Relaxed surfaces of Au (Fm-3m)

Miller indices refer to the conventional cell with roughly a = 4.1 Å. A slab's termination, or an adsorbate's site, needn't be the most stable one. Unless it was free, the lattice is the bulk crystal's, which may come from another functional.

A (111) slab with Cl added as an adsorbate (Au28Cl), relaxed in r2SCAN with the first 14 atoms held:
29
Lattice="-1.4581 7.5765 0 -7.2905 2.5255 0 0 0 21.3632" pbc="T T F"
Au 0 0 5.853
Au -4.374 2.525 5.853
Au -1.458 2.525 5.853
Au -5.832 5.051 5.853
Au -2.916 5.051 5.853
Au -7.29 7.576 5.853
Au -4.374 7.576 5.853
Au -2.916 1.684 8.252
Au -7.29 4.209 8.252
Au -4.374 4.209 8.252
Au -1.458 4.209 8.252
Au -5.832 6.735 8.252
Au -2.916 6.735 8.252
Au -7.29 9.26 8.252
Au -5.845 3.359 10.602
Au -2.903 3.36 10.602
Au -7.305 5.877 10.606
Au -4.375 5.908 10.602
Au -1.464 5.913 10.606
Au -5.812 8.414 10.606
Au -1.458 0.842 10.665
Au -4.364 2.542 12.981
Au -1.448 2.624 13.002
Au -5.823 5.034 12.981
Au -2.936 5.052 12.981
Au -4.465 7.536 13.002
Au -7.29 7.576 12.992
Au -8.668 10.043 13.002
Cl -1.458 0.842 14.996

A (111) slab with Cl added as an adsorbate (Au28Cl), relaxed in r2SCAN with the first 14 atoms held:
29
Lattice="-1.4581 7.5765 0 -7.2905 2.5255 0 0 0 21.3632" pbc="T T F"
Au 0 0 5.853
Au -4.374 2.525 5.853
Au -1.458 2.525 5.853
Au -5.832 5.051 5.853
Au -2.916 5.051 5.853
Au -7.29 7.576 5.853
Au -4.374 7.576 5.853
Au -2.916 1.684 8.252
Au -7.29 4.209 8.252
Au -4.374 4.209 8.252
Au -1.458 4.209 8.252
Au -5.832 6.735 8.252
Au -2.916 6.735 8.252
Au -7.29 9.26 8.252
Au -1.468 0.868 10.624
Au -5.815 3.365 10.612
Au -2.926 3.363 10.626
Au -7.312 5.895 10.612
Au -4.373 5.926 10.61
Au -1.458 5.903 10.577
Au -5.815 8.43 10.625
Au -4.491 2.619 13.001
Au -1.339 2.609 13.001
Au -5.833 5.074 13.005
Au -2.889 5.065 12.97
Au -4.382 7.465 12.998
Au -7.297 7.628 12.973
Au -1.484 7.578 12.973
Cl -2.918 1.727 14.926

A (111) slab with Cl added as an adsorbate (Au28Cl), relaxed in r2SCAN with the first 14 atoms held:
29
Lattice="-1.4581 7.5765 0 -7.2905 2.5255 0 0 0 21.3632" pbc="T T F"
Au 0 0 5.853
Au -4.374 2.525 5.853
Au -1.458 2.525 5.853
Au -5.832 5.051 5.853
Au -2.916 5.051 5.853
Au -7.29 7.576 5.853
Au -4.374 7.576 5.853
Au -2.916 1.684 8.252
Au -7.29 4.209 8.252
Au -4.374 4.209 8.252
Au -1.458 4.209 8.252
Au -5.832 6.735 8.252
Au -2.916 6.735 8.252
Au -7.29 9.26 8.252
Au -1.447 0.832 10.63
Au -5.846 3.362 10.63
Au -2.916 3.367 10.591
Au -7.297 5.89 10.598
Au -4.368 5.888 10.598
Au -1.455 5.907 10.63
Au -5.831 8.426 10.598
Au 0 0 12.988
Au -4.332 2.499 12.988
Au -1.456 2.576 12.988
Au -2.96 5.027 12.988
Au -5.82 5.074 12.988
Au -7.277 7.554 12.988
Au -4.4 7.576 12.988
Cl 0 0 15.351
